Relaxed structures: AgMg(110) on Mo2C(101) (ζ-Fe2N structure)

The metal film is strained to fit the substrate, and the learned potential PET-MAD placed it. DFT then relaxed the substrate's upper half and the film's two nearest planes, with the rest of the film rigid.

The strained film alone (32 Ag and 32 Mg atoms), relaxed in r2SCAN+rVV10:
64
Lattice="-7.0197 0 0 0 -18.1198 0 0 0 29.1465" pbc="T T F"
Mg -3.89 -16.126 16.69
Mg -0.377 -16.006 16.675
Mg -0.352 -11.571 16.7
Mg -3.889 -11.489 16.714
Mg -3.88 -7.053 16.68
Mg -0.348 -6.953 16.657
Mg -0.375 -2.553 16.683
Mg -3.883 -2.387 16.715
Ag -5.553 -13.799 16.883
Ag -2.212 -13.793 16.868
Ag -5.72 -9.262 16.884
Ag -2.027 -9.261 16.907
Ag -2.207 -4.759 16.939
Ag -5.544 -4.727 16.897
Ag -5.765 -0.196 16.892
Ag -2.023 -0.225 16.908
Ag -5.627 -16.061 19
Ag -2.124 -16.068 18.998
Mg -0.355 -13.8 19.016
Ag -5.621 -11.529 19
Ag -2.117 -11.536 19.008
Mg -3.872 -9.268 19.014
Ag -5.64 -7.006 18.997
Ag -2.111 -7.001 18.983
Mg -0.362 -4.74 19.022
Ag -5.647 -2.47 19.017
Ag -2.119 -2.479 19.011
Mg -3.881 -0.207 19.016
Mg -3.878 -13.803 19.059
Mg -0.359 -9.266 19.065
Mg -3.889 -4.74 19.075
Mg -0.366 -0.213 19.072
Mg -3.874 -16.065 21.252
Mg -0.364 -16.065 21.252
Ag -5.629 -13.8 21.252
Ag -2.119 -13.8 21.252
Mg -3.874 -11.535 21.252
Mg -0.364 -11.535 21.252
Ag -5.629 -9.27 21.252
Ag -2.119 -9.27 21.252
Mg -3.874 -7.005 21.252
Mg -0.364 -7.005 21.252
Ag -5.629 -4.74 21.252
Ag -2.119 -4.74 21.252
Mg -3.874 -2.475 21.252
Mg -0.364 -2.475 21.252
Ag -5.629 -0.21 21.252
Ag -2.119 -0.21 21.252
Ag -5.629 -16.065 23.577
Ag -2.119 -16.065 23.577
Mg -3.874 -13.8 23.577
Mg -0.364 -13.8 23.577
Ag -5.629 -11.535 23.577
Ag -2.119 -11.535 23.577
Mg -3.874 -9.27 23.577
Mg -0.364 -9.27 23.577
Ag -5.629 -7.005 23.577
Ag -2.119 -7.005 23.577
Mg -3.874 -4.74 23.577
Mg -0.364 -4.74 23.577
Ag -5.629 -2.475 23.577
Ag -2.119 -2.475 23.577
Mg -3.874 -0.21 23.577
Mg -0.364 -0.21 23.577

The substrate's slab alone (36 C and 72 Mo atoms), relaxed in r2SCAN+rVV10:
108
Lattice="-7.0197 0 0 0 -18.1198 0 0 0 29.1465" pbc="T T F"
C -4.729 -15.847 5.515
Mo -6.095 -14.342 5.5
C -4.725 -12.821 5.513
C -4.729 -9.807 5.515
Mo -6.095 -8.302 5.5
C -4.725 -6.781 5.513
C -4.729 -3.767 5.515
Mo -6.095 -2.262 5.5
C -4.725 -0.741 5.513
Mo -6.236 -17.361 5.655
C -1.283 -17.418 5.688
C -1.283 -11.378 5.688
Mo -6.236 -11.321 5.655
Mo -6.236 -5.281 5.655
C -1.283 -5.338 5.688
Mo -3.352 -17.363 6.053
Mo -3.352 -11.323 6.053
Mo -3.352 -5.283 6.053
Mo -3.399 -14.344 6.266
Mo -3.399 -8.304 6.266
Mo -3.399 -2.264 6.266
Mo -1.224 -15.809 7.119
Mo -1.224 -9.769 7.119
Mo -1.224 -3.729 7.119
Mo -1.192 -12.78 7.238
Mo -1.192 -6.74 7.238
Mo -1.192 -0.7 7.238
C -6.771 -14.335 7.381
C -6.771 -8.296 7.381
C -6.771 -2.256 7.381
Mo -5.309 -15.877 7.677
Mo -5.303 -12.81 7.677
Mo -5.309 -9.838 7.677
Mo -5.303 -6.77 7.677
Mo -5.309 -3.798 7.677
Mo -5.303 -0.73 7.677
Mo -3.076 -17.404 8.804
Mo -3.107 -14.306 8.815
Mo -3.076 -11.364 8.804
Mo -3.107 -8.267 8.815
Mo -3.076 -5.324 8.804
Mo -3.107 -2.227 8.815
C -5.149 -17.381 9.147
C -1.639 -15.839 9.147
C -5.149 -11.341 9.147
C -1.639 -9.799 9.147
C -5.149 -5.301 9.147
C -1.639 -3.759 9.147
Mo -0.207 -17.384 9.407
Mo -0.174 -14.364 9.443
Mo -0.207 -11.344 9.407
Mo -0.174 -8.324 9.443
Mo -0.207 -5.304 9.407
Mo -0.174 -2.284 9.443
Mo -5.027 -15.825 10.595
Mo -4.973 -12.791 10.62
Mo -5.027 -9.785 10.595
Mo -4.973 -6.752 10.62
Mo -5.027 -3.745 10.595
Mo -4.973 -0.712 10.62
C -3.574 -14.344 10.935
C -0.041 -12.838 10.872
C -3.574 -8.305 10.935
C -0.041 -6.798 10.872
C -3.574 -2.264 10.935
C -0.041 -0.758 10.872
Mo -2.114 -12.826 11.14
Mo -2.114 -6.786 11.14
Mo -2.114 -0.746 11.14
Mo -2.143 -15.867 11.162
Mo -2.143 -9.827 11.162
Mo -2.143 -3.787 11.162
Mo -6.924 -17.426 12.394
Mo -6.958 -14.322 12.399
Mo -6.924 -11.386 12.394
Mo -6.958 -8.282 12.399
Mo -6.924 -5.346 12.394
Mo -6.958 -2.242 12.399
C -1.978 -17.405 12.645
C -5.508 -15.855 12.64
C -1.978 -11.365 12.645
C -5.508 -9.815 12.64
C -1.978 -5.325 12.645
C -5.508 -3.775 12.64
Mo -4.038 -17.382 12.88
Mo -4.038 -11.342 12.88
Mo -4.038 -5.302 12.88
Mo -4.011 -14.405 12.98
Mo -4.011 -8.365 12.98
Mo -4.011 -2.325 12.98
Mo -1.744 -15.674 13.833
Mo -1.744 -9.634 13.833
Mo -1.744 -3.594 13.833
Mo -1.925 -12.921 14.031
Mo -1.925 -6.881 14.031
Mo -1.925 -0.841 14.031
Mo -5.931 -12.787 14.386
C -3.908 -12.794 14.414
C -3.908 -6.754 14.414
Mo -5.931 -6.747 14.386
Mo -5.931 -0.708 14.386
C -3.908 -0.714 14.414
Mo -6.165 -15.857 14.517
Mo -6.165 -9.817 14.517
Mo -6.165 -3.777 14.517
C -0.406 -14.242 14.705
C -0.406 -8.202 14.705
C -0.406 -2.162 14.705

The strained film alone (32 Ag and 32 Mg atoms), relaxed in r2SCAN+rVV10:
64
Lattice="-7.0197 0 0 0 -18.1198 0 0 0 29.1465" pbc="T T F"
Mg -4.469 -16.212 16.934
Mg -0.959 -16.212 16.934
Mg -4.469 -11.682 16.934
Mg -0.959 -11.682 16.934
Mg -4.469 -7.152 16.934
Mg -0.959 -7.152 16.934
Mg -4.469 -2.622 16.934
Mg -0.959 -2.622 16.934
Ag -6.224 -13.947 17.192
Ag -2.714 -13.947 17.192
Ag -6.224 -9.417 17.192
Ag -2.714 -9.417 17.192
Ag -6.224 -4.887 17.192
Ag -2.714 -4.887 17.192
Ag -6.224 -0.357 17.192
Ag -2.714 -0.357 17.192
Ag -6.227 -16.214 19.245
Ag -2.717 -16.214 19.245
Ag -6.227 -11.684 19.245
Ag -2.717 -11.684 19.245
Ag -6.227 -7.154 19.245
Ag -2.717 -7.154 19.245
Ag -6.227 -2.624 19.245
Ag -2.717 -2.624 19.245
Mg -4.47 -13.949 19.324
Mg -0.96 -13.949 19.324
Mg -4.47 -9.419 19.324
Mg -0.96 -9.419 19.324
Mg -4.47 -4.889 19.324
Mg -0.96 -4.889 19.324
Mg -4.47 -0.359 19.324
Mg -0.96 -0.359 19.324
Mg -4.471 -16.213 21.533
Mg -0.961 -16.213 21.533
Ag -6.226 -13.948 21.533
Ag -2.716 -13.948 21.533
Mg -4.471 -11.683 21.533
Mg -0.961 -11.683 21.533
Ag -6.226 -9.418 21.533
Ag -2.716 -9.418 21.533
Mg -4.471 -7.153 21.533
Mg -0.961 -7.153 21.533
Ag -6.226 -4.888 21.533
Ag -2.716 -4.888 21.533
Mg -4.471 -2.623 21.533
Mg -0.961 -2.623 21.533
Ag -6.226 -0.359 21.533
Ag -2.716 -0.359 21.533
Ag -6.226 -16.213 23.858
Ag -2.716 -16.213 23.858
Mg -4.471 -13.948 23.858
Mg -0.961 -13.948 23.858
Ag -6.226 -11.683 23.858
Ag -2.716 -11.683 23.858
Mg -4.471 -9.418 23.858
Mg -0.961 -9.418 23.858
Ag -6.226 -7.153 23.858
Ag -2.716 -7.153 23.858
Mg -4.471 -4.888 23.858
Mg -0.961 -4.888 23.858
Ag -6.226 -2.623 23.858
Ag -2.716 -2.623 23.858
Mg -4.471 -0.359 23.858
Mg -0.961 -0.359 23.858
